Relaxed structures from a DFT study of the aqueous cleavage of the Si-N bond of Si(NH2)2F-NHSiH3 (a cluster model of silicon nitride) by HF2⁻; 1 further explicit water

They can include metastable forms and fragments. Learned potentials proposed many of the starting structures.

The reactants' complex (3 F, 11 H, 3 N, 1 O and 2 Si atoms, charge -1, singlet), relaxed in B3LYP-D4 in a continuum of water:
20
pbc="F F F"
N -0.619 -2.027 0.438
Si -0.424 -0.516 1.232
N 0.473 -0.608 2.67
F -1.978 -0.085 1.505
N 0.272 0.68 0.245
Si 1.845 1.394 0.341
F -1.231 1.299 -2.122
F 0.248 2.064 -3.726
O -1.855 -1.317 -2.115
H 0.231 -2.508 0.141
H -1.256 -2.706 0.857
H 0.656 0.213 3.244
H 0.471 -1.456 3.233
H -0.275 0.95 -0.588
H 2.939 0.392 0.23
H 1.969 2.357 -0.781
H 2.053 2.12 1.621
H -0.423 1.716 -2.998
H -1.452 -1.607 -1.264
H -1.644 -0.355 -2.161

The products' complex (3 F, 11 H, 3 N, 1 O and 2 Si atoms, charge -1, singlet), relaxed in B3LYP-D4 in a continuum of water:
20
pbc="F F F"
N -1.588 0.263 -0.371
Si -0.341 1.498 -1.306
N 0.069 2.154 0.224
F -1.696 2.058 -2.086
N 0.074 -1.763 1.085
Si 1.579 -1.243 1.748
F 0.606 2.66 -2.115
F -0.062 -2.175 -1.664
O 0.399 0.247 -2.078
H -2.293 0.77 0.172
H -2.1 -0.329 -1.03
H -1.091 -0.379 0.278
H 0.795 2.858 0.317
H 0.068 -2.085 0.098
H 1.335 -0.39 2.941
H 2.285 -0.455 0.709
H 2.494 -2.339 2.185
H -0.523 -2.357 1.661
H 0.171 -0.728 -1.886
H -0.181 1.738 1.116

An intermediate (3 F, 11 H, 3 N, 1 O and 2 Si atoms, charge -1, singlet), relaxed in B3LYP-D4 in a continuum of water:
20
pbc="F F F"
N -0.782 -0.439 -1.36
Si 0.022 -0.276 0.313
N -0.603 0.897 1.427
F -1.102 -1.449 0.876
N 1.375 -1.329 0.535
Si 3.024 -1.012 0.14
F 1.046 0.929 -0.394
F -2.951 0.902 -1.839
O -2.858 2.335 0.315
H -1.053 -1.411 -1.537
H -0.14 -0.165 -2.11
H -1.065 0.551 2.265
H -0.014 1.698 1.647
H 1.177 -2.238 0.949
H 3.251 -0.784 -1.311
H 3.808 -2.214 0.535
H 3.595 0.155 0.863
H -1.68 0.141 -1.509
H -2.959 1.827 -0.539
H -2.089 1.882 0.735

An intermediate (3 F, 11 H, 3 N, 1 O and 2 Si atoms, charge -1, singlet), relaxed in B3LYP-D4 in a continuum of water:
20
pbc="F F F"
N 0.112 0.236 1.659
Si -0.054 -0.583 0.102
N 1.339 -0.41 -0.971
F -0.736 0.885 -0.578
N -1.502 -1.441 -0.359
Si -2.895 -0.788 -1.123
F 0.642 -2.026 0.781
F 2.718 3.546 0.411
O 2.587 1.19 0.906
H -0.53 1.007 1.831
H 0.145 -0.364 2.482
H 1.859 -1.262 -1.178
H 1.178 0.105 -1.836
H -1.533 -2.432 -0.129
H -3.578 0.277 -0.338
H -3.874 -1.9 -1.289
H -2.641 -0.227 -2.478
H 1.744 0.983 1.414
H 2.647 2.542 0.614
H 2.372 0.663 0.078

An intermediate (3 F, 11 H, 3 N, 1 O and 2 Si atoms, charge -1, singlet), relaxed in B3LYP-D4 in a continuum of water:
20
pbc="F F F"
N 0.359 0.296 2.582
Si -0.236 -0.174 1.046
N -1.119 -1.601 0.59
F -1.701 0.699 1.272
N 0.177 1.042 -0.319
Si 1.891 1.185 -0.846
F 1.254 -0.975 0.664
F -1.043 0.762 -2.565
O -1.52 -1.771 -2.256
H 1.228 -0.065 2.963
H -0.222 0.755 3.275
H -0.637 -2.493 0.687
H -2.079 -1.681 0.921
H -0.168 1.96 -0.009
H 2.236 0.028 -1.691
H 1.955 2.425 -1.657
H 2.779 1.327 0.324
H -0.398 0.869 -1.231
H -1.359 -0.812 -2.473
H -1.395 -1.776 -1.276

An intermediate (3 F, 11 H, 3 N, 1 O and 2 Si atoms, charge -1, singlet), relaxed in B3LYP-D4 in a continuum of water:
20
pbc="F F F"
N -1.402 1.809 0.149
Si 0.264 0.662 0.111
N 1.862 -0.216 0.109
F 1.087 2.164 0.402
N -0.763 -0.789 -0.205
Si -1.251 -1.396 -1.717
F 0.274 1.017 -1.595
F 0.019 0.513 1.819
O 2.256 -1.26 2.553
H -2.038 1.502 0.889
H -1.914 1.746 -0.733
H 2.135 -0.874 1.609
H 2.648 0.388 -0.135
H -1.045 -1.325 0.612
H -2.043 -2.643 -1.501
H -0.133 -1.76 -2.638
H -2.125 -0.474 -2.504
H 1.501 -0.877 3.025
H -1.198 2.798 0.313
H 1.867 -0.983 -0.564

An intermediate (3 F, 11 H, 3 N, 1 O and 2 Si atoms, charge -1, singlet), relaxed in B3LYP-D4 in a continuum of water:
20
pbc="F F F"
N 0.689 -2.345 0.138
Si -0.535 -1.046 0.078
N -1.818 0.431 0.032
F -0.384 -0.865 -1.625
N 0.856 0.355 0.282
Si 1.753 0.851 -1.173
F -1.906 -2.065 -0.109
F -0.713 -1.011 1.778
O -0.449 2.559 1.162
H 0.544 -3.007 0.9
H 0.755 -2.888 -0.722
H -2.672 0.17 0.528
H -2.095 0.661 -0.926
H 1.508 -0.026 0.975
H 0.844 1.606 -2.058
H 2.351 -0.314 -1.855
H 2.849 1.754 -0.736
H 0.432 1.235 0.728
H -1.444 1.309 0.483
H -0.564 2.637 2.12

An intermediate (3 F, 11 H, 3 N, 1 O and 2 Si atoms, charge -1, singlet), relaxed in B3LYP-D4 in a continuum of water:
20
pbc="F F F"
N 0.503 1.449 -0.522
Si 0.616 0.588 1.09
N 2.177 -0.186 0.647
F 1.29 1.919 1.948
N -0.455 -1.032 0.272
Si -2.223 -0.863 0.146
F 0.559 -0.331 2.558
F -0.983 1.165 1.492
O -0.009 -0.144 -2.622
H -0.184 2.203 -0.506
H 0.199 0.498 -1.846
H 0.793 -0.149 -3.165
H 2.392 -1.05 1.143
H -0.052 -1.201 -0.656
H -2.82 -0.884 1.496
H -2.751 -2.03 -0.61
H -2.559 0.359 -0.609
H -0.201 -1.843 0.843
H 1.394 1.893 -0.753
H 2.314 -0.362 -0.347
